Relaxed structures from a DFT study of an O vacancy near the interface of amorphous Al2O3 on amorphous InGaZnO4

They can include metastable forms and reference structures, such as a clean host or a free molecule. Learned potentials proposed many of the starting structures, and made any amorphous part.

A reaction's end (Al52Ga20H2In20O157Zn20, charge +2), relaxed in r2SCAN:
271
Lattice="11 0 0 0 11 0 0 0 25.6374" pbc="T T T"
O 7.662 9.447 0.101
Ga 8.436 3.786 0.226
O 0.326 9.924 0.281
In 2.641 3.965 0.527
Zn 3.578 0.513 0.737
O 5.796 7.157 0.667
In 9.481 8.988 0.93
Zn 7.216 0.191 0.952
O 9.062 5.376 1.038
Ga 5.751 5.258 1.122
In 0.039 6.135 1.098
In 3.651 7.521 1.101
O 1.459 7.725 1.145
O 5.838 3.204 1.184
O 3.897 5.408 1.315
O 3.079 2.192 1.636
O 9.126 2.706 1.561
Zn 0.032 2.905 1.65
O 3.374 9.764 1.597
O 0.406 0.981 1.758
Zn 1.507 9.643 1.928
O 1.005 4.481 2.128
O 5.809 0.257 2.347
O 8.751 10.601 2.322
O 9.687 7.54 2.469
Ga 5.795 2.093 2.587
O 6.446 5.521 2.88
Zn 8.5 5.803 2.914
Ga 10.317 0.283 3.055
O 4.341 7.674 3.107
Ga 2.827 2.017 3.442
Zn 8.858 2.884 3.481
O 0.354 9.726 3.486
In 4.285 9.856 3.523
O 1.07 6.71 3.676
O 7.199 2.041 3.771
O 4.59 2.655 3.897
Zn 5.008 4.683 3.996
Ga 1.347 4.869 3.956
Ga 10.733 7.955 3.955
O 2.868 0.325 4.089
O 9.376 4.552 4.23
In 7.378 10.923 4.18
O 1.572 2.993 4.309
Zn 2.895 7.095 4.282
In 6.068 7.308 4.32
O 10.059 1.444 4.45
O 6.046 9.375 4.476
O 3.211 5.159 4.555
O 7.966 6.893 5
Zn 1.581 10.173 5.031
O 2.955 8.826 5.11
Ga 5.658 2.417 5.545
O 6.182 4.2 5.525
O 8.79 10.06 5.462
Zn 0.099 2.968 5.643
O 10.658 8.113 5.75
O 6.545 0.892 5.938
O 0.849 4.916 5.874
In 8.296 4.976 5.955
O 5.044 6.809 6.122
In 2.767 4.07 6.409
In 9.766 0.56 6.486
O 4.085 2.331 6.593
In 8.682 8.242 6.614
Zn 0.286 6.534 6.737
O 0.823 10.752 6.718
In 3.866 8.288 6.938
O 9.679 2.652 6.986
Zn 2.685 0.929 7.12
O 1.453 2.537 7.159
O 4.114 10.393 7.309
Zn 5.643 5.395 7.388
O 9.41 6.29 7.385
O 1.74 7.681 7.593
In 6.319 10.822 7.677
O 7.414 4.45 7.784
O 7.019 8.813 7.788
Ga 0.798 9.289 7.882
O 3.985 4.514 8.042
O 8.404 0.424 8.124
In 8.049 2.564 8.495
O 6.037 1.884 8.628
Ga 4.368 2.713 8.566
O 10.085 9.025 8.563
In 0.218 3.046 8.79
Zn 8.525 5.519 9.021
O 3.287 1.166 9.116
O 4.171 8.318 9.051
Ga 3.841 10.213 9.22
O 5.905 6.104 9.28
O 1.92 9.754 9.341
O 10.913 1.098 9.485
O 9.418 3.809 9.632
Zn 2.227 7.588 9.569
In 6.283 8.142 9.646
O 5.662 10.395 9.818
O 1.684 3.867 9.995
In 9.307 10.946 9.984
Zn 1.601 0.509 10.103
Ga 9.964 7.893 10.087
O 8.291 7.068 10.215
Ga 4.662 5.276 10.335
O 0.456 6.901 10.334
O 4.516 3.407 10.39
Zn 6.069 1.29 10.548
O 8.021 1.531 10.564
O 3.167 6.395 10.764
Ga 2.861 2.977 11.199
O 9.725 9.365 11.248
In 1.18 5.299 11.557
O 2.149 1.368 11.695
In 9.161 2.867 11.696
O 3.368 9.362 11.806
Zn 7.498 6.279 11.947
O 5.401 5.924 12.021
Ga 4.193 7.505 11.961
O 5.871 8.478 11.956
O 5.175 1.224 12.231
O 10.954 3.63 12.245
Zn 4.999 10.325 12.344
O 8.088 4.538 12.393
O 2.803 4.205 12.543
O 10.064 1.059 12.724
Ga 0.886 1.256 13.008
Ga 9.769 8.947 13.042
O 8.281 7.748 13.214
Ga 2.272 9.141 13.296
Zn 4.313 4.896 13.42
O 0.528 8.291 13.352
O 3.236 7.373 13.508
O 0.569 5.598 13.584
Ga 5.873 2.042 13.681
O 7.726 2.183 13.749
Ga 6.66 8.435 13.749
O 1.467 10.741 13.906
O 5.825 3.847 14.045
Al 0.057 3.978 14.032
Al 7.714 4.048 14.043
O 6.227 10.185 14.068
O 0.932 2.461 14.351
O 9.468 9.966 14.532
Al 0.654 6.985 14.556
In 9.277 1.11 14.745
O 9.416 3.774 14.819
O 7.447 5.558 15.054
O 3.071 9.244 15.124
O 5.738 7.601 15.242
Al 3.6 7.515 15.32
O 5.291 1.452 15.384
O 4.082 5.708 15.368
O 10.199 7.247 15.496
Al 1.872 10.429 15.634
O 1.926 6.793 15.727
Al 6.174 10.937 15.66
Al 5.793 5.688 15.815
O 3.043 3.417 15.874
Al 9.815 8.968 15.938
O 0.633 4.28 16.003
Al 8.669 6.493 15.971
Al 1.399 2.522 16.08
Al 2.38 5.064 16.086
O 7.818 0.352 16.213
O 2.207 0.97 16.326
Al 4.584 2.772 16.413
O 8.213 8.236 16.366
O 0.406 9.641 16.423
O 10.538 1.92 16.556
Al 9.849 3.651 16.639
O 5.73 4.11 16.802
O 5.544 9.753 16.816
Al 6.533 8.216 16.923
O 8.107 2.877 17.247
O 8.974 5.219 17.18
O 3.903 7.673 17.297
O 6.638 6.384 17.396
Al 7.3 4.397 17.585
Al 7.896 1.215 17.752
Al 4.174 9.318 17.828
O 2.685 10.127 17.774
O 4.267 1.913 17.925
O 2.323 5.27 17.877
Al 2.605 1.038 18.135
O 1.555 2.6 18.061
Al 0.928 9.557 18.136
Al 2.7 6.899 18.353
O 10.392 3.653 18.514
Al 10.88 1.835 18.555
O 6.492 0.574 18.654
O 1.282 7.888 18.69
O 6.796 8.507 18.72
O 0.844 0.234 18.81
O 9.302 0.911 18.778
Al 1.2 4.248 18.817
O 10.193 9.127 18.767
Al 7.237 6.793 19.138
O 7.487 4.733 19.334
Al 5.098 1.53 19.45
Al 9.414 4.974 19.391
O 8.983 6.776 19.418
Al 10.641 7.505 19.515
O 4.587 9.365 19.627
O 0.206 5.691 19.673
Al 6.411 9.998 19.746
Al 9.488 10.431 19.703
O 3.302 0.898 19.927
O 3.55 6.729 19.901
O 0.507 2.003 20.401
O 2.138 4.112 20.369
O 6.021 6.406 20.382
O 5.969 2.82 20.451
O 7.99 10.238 20.529
Al 1.049 0.289 20.654
Al 4.896 7.778 20.71
Al 6.171 4.644 20.788
O 5.567 0.36 20.893
O 2.075 9.781 20.852
Al 3.047 5.474 21.032
Al 3.785 10.476 20.957
O 9.6 4.486 21.101
O 10.471 10.585 21.107
O 10.933 7.724 21.292
Al 1.468 2.914 21.504
O 6.223 8.78 21.479
Al 0.123 5.557 21.59
O 4.46 4.622 21.696
Al 1.744 8.209 21.728
Al 6.51 1.666 21.771
O 1.807 6.338 21.954
O 3.645 8.229 21.988
Al 7.621 9.587 22.115
O 8.207 2.119 22.317
Al 8.702 3.832 22.421
O 7.164 4.761 22.354
O 1.108 0.614 22.503
O 2.832 2.449 22.568
O 0.606 4.001 22.576
Al 10.692 10.506 22.844
O 3.911 10.878 22.785
O 9.125 9.214 22.935
Al 4.233 3.41 22.972
O 9.981 6.185 22.963
O 7.042 0.023 23.126
Al 10.259 7.9 23.137
O 5.648 2.358 23.157
O 0.782 8.966 23.277
Al 2.571 0.866 23.367
O 5.082 6.453 23.626
Al 4.183 7.907 23.622
Al 6.582 5.696 23.748
Al 8.363 1.153 23.839
H 9.767 5.727 23.787
Al 5.355 10.787 23.828
O 9.386 3.884 24.124
O 9.982 0.507 24.189
H 7.522 7.116 24.184
Al 0.206 3.867 24.269
O 5.405 9.077 24.254
O 4.152 3.518 24.723
O 2.87 8.061 24.741
O 2.167 0.485 24.991
O 10.451 7.679 25.019
Al 5.729 2.56 25.092
Al 1.15 8.462 25.093
O 5.171 0.795 25.25
O 7.536 1.894 25.202
O 6.796 4.632 25.15
O 1.079 5.104 25.15
Al 6.596 8.187 25.197
O 0.57 2.528 25.306
Al 0.475 0.744 25.565

A reaction's end (Al52Ga20H2In20O157Zn20, charge +2), relaxed in r2SCAN:
271
Lattice="11 0 0 0 11 0 0 0 25.6374" pbc="T T T"
O 7.532 9.261 0.036
O 0.217 9.909 0.155
In 2.482 3.915 0.589
Zn 3.581 0.544 0.738
O 5.615 7.238 0.748
Ga 8.17 3.451 0.773
In 9.383 8.967 0.855
Zn 6.804 10.819 0.931
In 10.854 6.09 1.028
O 8.778 5.151 1.091
Ga 5.611 5.362 1.066
O 1.33 7.733 1.127
In 3.474 7.526 1.157
O 6.146 3.279 1.277
O 3.77 5.38 1.308
O 0.408 0.871 1.724
O 3.116 2.182 1.733
O 3.266 9.819 1.655
Zn 0.065 2.817 1.766
Zn 1.375 9.738 1.835
O 9.195 2.429 1.874
O 0.862 4.51 2.122
O 8.605 10.487 2.282
O 9.605 7.432 2.378
O 5.683 0.247 2.461
Ga 5.745 2.091 2.617
O 6.309 5.576 2.865
Ga 10.151 0.275 2.951
Zn 8.355 5.792 2.978
O 4.199 7.677 3.146
O 0.222 9.699 3.421
Ga 2.787 2.001 3.525
In 4.122 9.851 3.605
O 1.008 6.688 3.691
O 7.122 2.034 3.84
Zn 8.848 2.813 3.76
O 4.552 2.674 3.922
Ga 10.653 7.918 3.871
Zn 4.935 4.693 3.999
Ga 1.246 4.856 3.964
O 1.387 2.959 4.187
In 7.27 10.889 4.205
O 2.793 0.365 4.305
O 9.318 4.571 4.259
Zn 2.803 7.066 4.349
In 5.962 7.315 4.312
O 10.013 1.319 4.465
O 5.907 9.371 4.534
O 3.124 5.109 4.567
O 7.877 6.892 4.965
Zn 1.391 10.119 5
O 2.819 8.816 5.148
Ga 5.669 2.441 5.549
O 6.151 4.239 5.522
O 8.675 10.031 5.478
Zn 0.125 2.908 5.688
O 10.574 8.089 5.673
O 0.814 4.898 5.908
O 6.518 0.9 5.979
In 8.249 5.008 5.976
O 4.94 6.79 6.115
In 9.711 0.504 6.486
In 2.752 4.132 6.478
O 4.092 2.389 6.603
In 8.625 8.227 6.593
Zn 0.24 6.556 6.703
O 0.748 10.734 6.724
In 3.812 8.302 6.941
Zn 2.731 0.919 7.025
O 9.677 2.61 6.976
O 1.48 2.523 7.149
O 4.097 10.394 7.303
Zn 5.621 5.407 7.385
O 9.361 6.306 7.379
O 1.683 7.687 7.597
In 6.304 10.812 7.696
O 7.39 4.431 7.794
O 6.978 8.796 7.785
Ga 0.769 9.306 7.915
O 8.384 0.408 8.145
O 3.977 4.537 8.103
In 8.048 2.551 8.497
O 6.032 1.883 8.642
Ga 4.36 2.704 8.579
O 10.054 9.029 8.576
In 0.221 3.034 8.782
Zn 8.499 5.513 9.027
O 4.144 8.325 9.047
O 3.278 1.162 9.093
Ga 3.823 10.223 9.223
O 5.899 6.114 9.264
O 1.903 9.759 9.355
O 10.899 1.106 9.505
O 9.421 3.809 9.612
Zn 2.206 7.601 9.572
In 6.264 8.145 9.65
O 5.646 10.395 9.823
O 1.695 3.864 9.974
In 9.302 10.941 9.999
Zn 1.601 0.533 10.087
Ga 9.944 7.89 10.092
O 8.276 7.064 10.216
Ga 4.64 5.274 10.298
O 0.44 6.904 10.324
O 4.517 3.401 10.401
Zn 6.07 1.301 10.554
O 8.024 1.535 10.572
O 3.157 6.4 10.754
Ga 2.859 2.983 11.206
O 9.714 9.359 11.258
In 1.185 5.31 11.532
O 2.171 1.362 11.687
In 9.187 2.866 11.686
O 3.382 9.365 11.797
Zn 7.49 6.276 11.941
O 5.883 8.48 11.948
O 5.4 5.927 11.991
Ga 4.198 7.505 11.95
O 5.181 1.23 12.234
O 10.986 3.627 12.212
Zn 5.008 10.331 12.335
O 8.119 4.546 12.378
O 2.804 4.222 12.538
O 10.093 1.064 12.721
Ga 0.915 1.244 13.007
Ga 9.788 8.944 13.05
O 8.297 7.743 13.223
O 0.555 8.304 13.333
Ga 2.297 9.151 13.297
Zn 4.331 4.894 13.4
O 3.252 7.385 13.502
O 0.559 5.615 13.552
Ga 5.894 2.055 13.669
O 7.748 2.186 13.733
Ga 6.681 8.451 13.732
O 1.508 10.746 13.919
O 5.856 3.864 14.017
Al 0.104 3.978 13.996
Al 7.752 4.045 14.025
O 6.245 10.196 14.057
O 0.998 2.475 14.321
Al 0.68 6.993 14.533
O 9.502 9.979 14.53
In 9.303 1.123 14.739
O 9.466 3.753 14.779
O 7.488 5.545 15.058
O 3.11 9.248 15.129
O 5.771 7.61 15.23
Al 3.613 7.519 15.316
O 5.321 1.471 15.374
O 4.111 5.724 15.354
O 10.234 7.28 15.48
Al 6.196 10.954 15.648
O 1.947 6.796 15.705
Al 1.92 10.439 15.651
Al 5.821 5.709 15.79
O 3.084 3.435 15.858
Al 8.709 6.523 15.944
Al 9.852 8.995 15.944
O 0.682 4.286 15.97
Al 1.451 2.53 16.055
Al 2.415 5.079 16.079
O 7.843 0.35 16.201
O 2.261 0.99 16.323
Al 4.621 2.792 16.404
O 8.244 8.259 16.353
O 0.446 9.659 16.424
O 10.608 1.916 16.527
Al 9.929 3.651 16.595
O 5.776 4.128 16.768
O 5.556 9.772 16.8
Al 6.558 8.244 16.891
O 9.058 5.228 17.121
O 8.174 2.879 17.156
O 3.93 7.667 17.324
O 6.697 6.404 17.365
Al 7.384 4.41 17.46
Al 7.929 1.237 17.727
Al 4.19 9.324 17.818
O 2.707 10.146 17.755
O 4.301 1.955 17.918
O 2.384 5.28 17.867
Al 2.646 1.06 18.138
O 1.609 2.61 18.075
Al 0.962 9.575 18.14
Al 2.754 6.887 18.415
Al 10.922 1.84 18.545
O 10.465 3.653 18.462
O 6.517 0.643 18.64
O 9.335 0.919 18.746
O 1.342 7.913 18.715
O 6.797 8.543 18.696
O 10.217 9.133 18.731
O 0.863 0.236 18.839
Al 1.294 4.26 18.836
Al 7.279 6.855 19.078
O 7.604 4.678 19.208
Al 9.502 4.981 19.284
O 9.021 6.775 19.318
Al 5.107 1.591 19.457
Al 10.671 7.511 19.471
O 0.28 5.695 19.626
O 4.583 9.378 19.618
Al 6.405 10.049 19.737
Al 9.486 10.43 19.676
O 3.321 0.93 19.896
O 3.596 6.673 19.972
O 6.062 6.356 20.313
O 0.528 2.013 20.418
O 2.291 4.148 20.412
O 5.864 2.928 20.511
O 7.987 10.253 20.5
Al 6.498 4.607 20.592
Al 0.999 0.278 20.706
Al 4.927 7.788 20.695
O 5.56 0.424 20.852
O 2.087 9.8 20.884
Al 3.798 10.537 20.933
O 9.615 4.505 20.978
O 10.424 10.555 21.114
Al 3.038 5.547 21.224
O 10.865 7.705 21.247
O 6.219 8.812 21.445
Al 1.461 2.983 21.475
Al 0.045 5.63 21.578
Al 1.665 8.235 21.75
Al 6.561 1.683 21.853
O 1.728 6.404 21.989
O 3.644 8.177 21.991
Al 7.583 9.689 22.123
O 8.151 2.397 22.258
O 7.097 4.886 22.272
O 4.328 4.895 22.413
O 2.745 2.365 22.527
Al 8.803 4.333 22.502
O 1.026 0.499 22.557
O 0.661 4.077 22.556
O 3.897 10.897 22.785
O 9.793 6.005 22.903
Al 10.559 10.438 22.881
O 6.961 0.131 23
O 9.056 9.159 22.963
Al 4.058 3.273 23.145
Al 10.108 7.716 23.119
O 5.517 2.278 23.209
O 0.67 8.863 23.267
Al 2.493 0.792 23.358
Al 5.846 5.456 23.379
Al 4.154 8.258 23.637
O 5.606 7.135 23.721
Al 5.384 0.061 23.832
Al 8.763 1.913 23.852
O 9.461 3.598 24.033
O 9.99 0.642 24.179
Al 0.189 3.931 24.244
O 5.213 9.412 24.468
H 7.976 6.868 24.582
O 2.816 8.045 24.724
O 3.936 3.217 24.876
O 6.114 4.645 24.912
O 2.167 0.478 25.012
O 10.347 7.594 25.023
O 7.577 2.205 25.14
Al 5.756 2.719 25.118
Al 6.303 8.151 25.106
Al 1.054 8.397 25.053
O 1.022 5.163 25.157
H 7.929 6.453 25.212
O 5.341 0.885 25.426
O 0.618 2.592 25.356
Al 0.442 0.761 25.502

A reaction's end (Al52Ga20H2In20O157Zn20, charge +2), relaxed in r2SCAN:
271
Lattice="11 0 0 0 11 0 0 0 25.6374" pbc="T T T"
O 7.527 9.319 0.207
O 0.181 9.93 0.226
In 2.49 3.961 0.599
O 5.657 7.253 0.636
Zn 3.518 0.602 0.732
Ga 8.176 3.483 0.75
Zn 6.55 10.757 0.883
Ga 5.644 5.41 1.05
O 8.828 5.159 1.111
In 10.89 6.115 1.133
In 3.539 7.583 1.088
O 1.385 7.741 1.081
In 9.356 9.054 1.09
O 6.161 3.304 1.28
O 3.796 5.432 1.274
O 3.318 9.847 1.627
O 3.122 2.233 1.727
Zn 0.028 2.847 1.738
O 0.433 0.914 1.776
Zn 1.427 9.704 1.822
O 9.167 2.437 1.86
O 0.891 4.491 2.163
O 5.679 0.288 2.475
O 9.653 7.433 2.49
Ga 5.831 2.113 2.635
O 8.746 10.481 2.566
O 6.346 5.615 2.855
Zn 8.393 5.775 2.989
Ga 10.315 0.279 3.108
O 4.29 7.722 3.097
Ga 2.864 2.017 3.522
O 0.364 9.682 3.471
In 4.213 9.878 3.579
O 1.089 6.694 3.668
Zn 8.905 2.787 3.762
O 7.169 2.025 3.893
O 4.621 2.695 3.921
Ga 10.741 7.914 3.94
Zn 5.001 4.712 4.011
Ga 1.314 4.861 3.988
O 2.88 0.375 4.295
O 1.53 2.984 4.271
O 9.345 4.553 4.268
Zn 2.895 7.092 4.301
In 6.041 7.349 4.313
In 7.408 10.895 4.306
O 6.002 9.405 4.522
O 10.108 1.356 4.587
O 3.193 5.147 4.573
O 7.939 6.913 5.011
Zn 1.521 10.121 5.033
O 2.939 8.816 5.153
O 6.203 4.239 5.532
Ga 5.748 2.429 5.553
Zn 0.162 2.853 5.685
O 10.672 8.08 5.729
O 8.772 10.069 5.66
O 0.846 4.882 5.907
In 8.291 5.014 5.982
O 6.643 0.932 6.069
O 5.031 6.791 6.109
In 2.791 4.096 6.437
O 4.144 2.369 6.583
In 9.811 0.483 6.727
Zn 0.305 6.522 6.74
In 8.717 8.223 6.675
O 0.87 10.721 6.757
Zn 2.785 0.893 7.02
In 3.913 8.29 6.953
O 9.736 2.6 7.065
O 1.528 2.512 7.16
O 4.192 10.38 7.333
Zn 5.661 5.385 7.369
O 9.42 6.264 7.391
O 1.793 7.632 7.595
O 7.427 4.421 7.801
O 7.009 8.792 7.817
In 6.395 10.821 7.779
Ga 0.847 9.236 7.88
O 4.005 4.522 8.092
O 8.439 0.398 8.373
In 8.065 2.555 8.528
Ga 4.372 2.692 8.548
O 10.131 8.906 8.466
O 6.043 1.89 8.659
In 0.251 3.057 8.763
Zn 8.516 5.527 9.024
O 3.303 1.155 9.075
O 4.202 8.306 9.075
Ga 3.864 10.203 9.235
O 5.937 6.091 9.261
O 1.948 9.729 9.345
O 10.912 1.098 9.436
O 9.467 3.854 9.628
Zn 2.242 7.581 9.576
In 6.307 8.127 9.661
O 5.642 10.42 9.926
Zn 1.617 0.529 9.999
O 1.702 3.887 9.983
Ga 9.972 7.916 10.045
O 8.305 7.073 10.217
Ga 4.654 5.254 10.258
In 9.338 0.17 10.375
O 4.522 3.378 10.403
O 0.463 6.92 10.353
Zn 5.998 1.424 10.585
O 7.944 1.72 10.654
O 3.171 6.361 10.752
Ga 2.854 2.981 11.195
O 9.728 9.349 11.248
In 1.202 5.319 11.549
O 2.168 1.348 11.628
In 9.202 3.031 11.652
O 3.414 9.318 11.781
Zn 7.48 6.313 11.934
Ga 4.218 7.472 11.94
O 5.404 5.892 11.977
O 5.918 8.431 11.951
O 0.051 3.566 12.238
Zn 5.065 10.311 12.219
O 5.147 1.225 12.277
O 8.13 4.609 12.423
O 10.067 1.003 12.502
O 2.782 4.176 12.574
Ga 0.887 1.225 12.908
Ga 9.809 8.9 13.034
O 8.312 7.731 13.242
O 0.569 8.268 13.333
Ga 2.312 9.115 13.262
Zn 4.343 4.856 13.365
O 3.254 7.354 13.488
O 0.515 5.59 13.559
Ga 5.891 2.028 13.702
O 7.75 2.167 13.745
Ga 6.689 8.44 13.738
O 1.505 10.727 13.833
O 5.863 3.845 14.026
Al 0.118 3.938 14.022
Al 7.75 4.025 14.036
O 6.267 10.185 14.046
O 0.855 2.329 14.345
Al 0.671 6.967 14.543
O 9.537 9.994 14.485
In 9.332 1.124 14.686
O 9.466 3.71 14.767
O 7.479 5.522 15.05
O 3.065 9.212 15.135
O 5.737 7.577 15.204
O 4.097 5.671 15.335
Al 3.6 7.476 15.296
O 5.337 1.445 15.415
O 10.235 7.288 15.495
Al 1.866 10.431 15.564
Al 6.224 10.929 15.64
O 1.946 6.737 15.696
O 3.063 3.358 15.841
Al 5.804 5.646 15.759
O 0.686 4.225 15.94
Al 8.705 6.51 15.919
Al 9.828 9.012 15.93
Al 1.421 2.459 16.071
Al 2.425 5.019 16.063
O 7.882 0.307 16.18
O 2.234 0.922 16.345
O 8.207 8.253 16.277
Al 4.594 2.74 16.445
O 0.43 9.681 16.391
O 10.58 1.877 16.556
Al 9.906 3.614 16.591
O 5.753 4.088 16.778
Al 6.53 8.199 16.838
O 5.551 9.749 16.784
O 8.165 2.868 17.099
O 9.054 5.198 17.075
O 6.689 6.37 17.328
O 3.932 7.625 17.31
Al 7.377 4.392 17.438
Al 7.956 1.239 17.676
Al 4.172 9.288 17.774
O 2.704 10.114 17.841
O 2.406 5.221 17.851
O 4.233 1.923 17.965
O 1.581 2.57 18.092
Al 0.95 9.568 18.108
Al 2.607 0.997 18.186
Al 2.723 6.849 18.381
O 6.496 0.697 18.544
O 10.422 3.612 18.462
Al 10.89 1.818 18.569
O 1.305 7.873 18.573
O 6.823 8.53 18.634
O 10.191 9.121 18.654
O 9.295 0.893 18.772
Al 1.277 4.241 18.831
O 0.824 0.215 18.865
Al 7.284 6.84 19.013
O 7.606 4.62 19.19
O 9.01 6.744 19.195
Al 9.504 4.964 19.277
Al 10.663 7.458 19.326
Al 5.027 1.544 19.504
O 0.269 5.667 19.534
Al 6.423 10.155 19.489
O 4.691 9.331 19.569
Al 9.47 10.372 19.662
O 3.317 0.798 19.958
O 3.53 6.689 19.985
O 6.024 6.321 20.194
O 0.479 2.01 20.444
O 2.239 4.159 20.424
O 7.922 10.126 20.418
O 5.82 2.896 20.499
Al 6.465 4.579 20.546
Al 4.925 7.743 20.556
Al 0.938 0.265 20.74
O 5.625 0.345 20.811
O 1.963 9.719 20.882
O 9.579 4.628 21.007
Al 3.728 10.313 21.008
O 10.779 7.648 21.073
O 10.34 10.528 21.145
Al 2.945 5.569 21.244
Al 1.362 3.04 21.502
Al 10.931 5.814 21.638
O 6.524 8.428 21.652
Al 6.554 1.687 21.82
Al 1.291 8.283 21.765
O 3.951 8.52 21.861
O 1.722 6.539 22.026
Al 7.651 9.741 22.105
O 8.131 2.437 22.241
O 7.021 4.891 22.232
O 4.255 4.866 22.389
H 6.277 7.849 22.414
Al 8.74 4.345 22.507
O 0.977 0.477 22.555
O 2.639 2.391 22.554
O 0.621 4.199 22.571
O 3.861 10.939 22.814
O 6.981 0.167 22.944
Al 10.527 10.378 22.94
O 9.662 6.038 22.988
Al 4.006 3.244 23.126
O 9.015 9.182 23.058
O 5.469 2.233 23.175
O 0.623 8.926 23.317
Al 2.43 0.802 23.363
Al 5.763 5.426 23.363
O 5.458 7.104 23.618
Al 4.152 8.376 23.587
Al 9.33 7.556 23.739
Al 5.385 0.131 23.785
Al 8.748 1.923 23.845
O 9.441 3.606 24.021
O 9.964 0.649 24.197
Al 0.159 3.976 24.265
H 7.767 7.266 24.332
O 5.384 9.425 24.346
O 2.82 8.173 24.671
O 3.927 3.236 24.862
O 6.108 4.652 24.892
O 2.11 0.503 25.021
Al 6.465 8.13 25.017
Al 1.011 8.435 25.03
O 7.546 2.246 25.107
Al 5.74 2.748 25.126
O 0.992 5.197 25.197
O 10.245 7.635 25.244
O 5.29 0.905 25.402
O 0.578 2.617 25.365
Al 0.398 0.777 25.542
